Relaxed point defects in PbZn2Si6As8 (P4332)

Each is one defect in a periodic cell, named by the atoms that it adds and removes. Nearby atoms may have rearranged, and its site needn't be the most stable one. Unless it was free, the lattice is the bulk crystal's, which may come from another functional.

One Zn vacancy (As32Pb4Si24Zn7), relaxed in r2SCAN:
67
Lattice="11.699 0 0 0 11.699 0 0 0 11.699" pbc="T T T"
Zn 5.665 6.041 0.209
Si 8.033 0.957 0.61
Si 3.51 9.696 0.878
Si 0.611 8.028 0.96
As 1.261 10.256 1.221
As 7.105 10.479 1.227
As 10.261 1.217 1.259
Pb 10.243 4.255 1.44
As 10.054 7.463 1.359
As 7.158 4.578 1.55
As 4.475 1.652 1.629
As 1.631 4.47 1.655
As 4.171 7.518 1.715
Si 6.686 2.313 1.974
Si 4.925 11.083 2.111
Si 1.975 6.681 2.316
Zn 8.603 8.963 2.701
Zn 3.128 3.122 3.126
Si 9.702 0.874 3.509
Si 6.814 5.257 3.751
Si 5.046 8.173 3.884
As 7.523 1.711 4.17
As 7.253 7.522 4.221
As 10.056 10.359 4.168
Pb 1.44 10.237 4.259
As 4.554 10.437 4.315
As 1.656 1.626 4.473
As 10.442 4.311 4.553
As 4.632 4.627 4.631
As 1.551 7.153 4.581
Si 11.088 2.107 4.924
Si 8.178 3.88 5.045
Si 3.752 6.808 5.26
Zn 6.047 0.204 5.664
Zn 0.209 5.66 6.044
Si 9.602 10.745 6.447
Si 2.318 1.97 6.684
Si 5.262 3.747 6.812
As 10.484 1.223 7.103
As 7.391 10.419 7.1
As 4.583 1.546 7.157
As 7.528 4.217 7.253
Pb 7.33 7.325 7.329
As 10.425 7.096 7.389
As 1.716 4.166 7.522
As 4.222 7.248 7.526
As 1.361 10.048 7.466
Si 10.854 9.367 7.851
Si 0.962 0.606 8.03
Si 3.886 5.041 8.176
Zn 8.969 2.697 8.603
Zn 2.703 8.597 8.967
Si 7.853 10.848 9.372
Si 10.75 6.444 9.6
Si 0.88 3.505 9.7
As 10.032 10.026 10.03
As 7.467 1.355 10.052
As 10.365 4.164 10.055
Pb 4.258 1.436 10.241
As 1.221 1.255 10.259
As 4.317 4.549 10.441
As 7.1 7.386 10.424
As 4.17 10.052 10.363
As 1.228 7.099 10.483
Si 6.45 9.597 10.749
Si 9.373 7.847 10.852
Si 2.112 4.92 11.086
